Relaxed surfaces of CsS24Sc16Hf12B6 (P2/m)

Miller indices refer to the conventional cell with roughly a = 6.2 Å, b = 3.6 Å, c = 48.1 Å, beta = 90.0°. A slab's termination, or an adsorbate's site, needn't be the most stable one. Unless it was free, the lattice is the bulk crystal's, which may come from another functional.

A (001) slab (6 B, 1 Cs, 12 Hf, 24 S and 16 Sc atoms), relaxed in r2SCAN+rVV10 with the first 48 atoms held:
59
Lattice="3.5573 0 0 0 6.1465 0 0 0 61.9418" pbc="T T F"
S 0 0.054 13.938
S 1.779 3.123 13.944
Sc 0 2.101 15.479
Sc 1.779 5.176 15.478
S 1.779 1.079 17.106
S 0 4.153 17.105
Sc 0 2.102 18.781
Sc 1.779 5.176 18.781
S 0 0.052 20.255
S 1.779 3.125 20.255
Sc 1.779 1.075 21.729
Sc 0 4.148 21.729
S 0 2.098 23.387
S 1.779 5.171 23.386
Hf 1.779 1.074 25.133
Hf 0 4.147 25.133
B 0 0.05 26.368
B 1.779 3.124 26.368
Hf 0 2.1 27.602
Hf 1.779 5.173 27.602
S 1.779 1.076 29.347
S 0 4.15 29.347
Hf 0 2.1 31.091
Hf 1.779 5.173 31.091
B 0 0.05 32.328
B 1.779 3.124 32.328
Hf 1.779 1.074 33.564
Hf 0 4.147 33.564
S 0 2.098 35.308
S 1.779 5.171 35.308
Hf 1.779 1.074 37.053
Hf 0 4.147 37.053
B 0 0.05 38.287
B 1.779 3.124 38.287
Hf 0 2.1 39.522
Hf 1.779 5.173 39.522
S 1.779 1.076 41.269
S 0 4.15 41.268
Sc 0 2.1 42.926
Sc 1.779 5.172 42.926
S 0 0.049 44.4
S 1.779 3.122 44.4
Sc 1.779 1.072 45.874
Sc 0 4.145 45.874
S 1.779 5.169 47.549
S 0 2.094 47.551
Sc 1.779 1.071 49.177
Sc 0 4.146 49.176
Cs 0 6.144 8.462
S 0 2.121 10.895
S 1.779 5.152 10.932
Sc 1.779 1.091 12.336
Sc 0 4.135 12.375
S 0 0.049 50.732
S 1.779 3.122 50.731
Sc 0 2.098 52.456
Sc 1.779 5.171 52.458
S 1.779 1.076 53.774
S 0 4.149 53.775
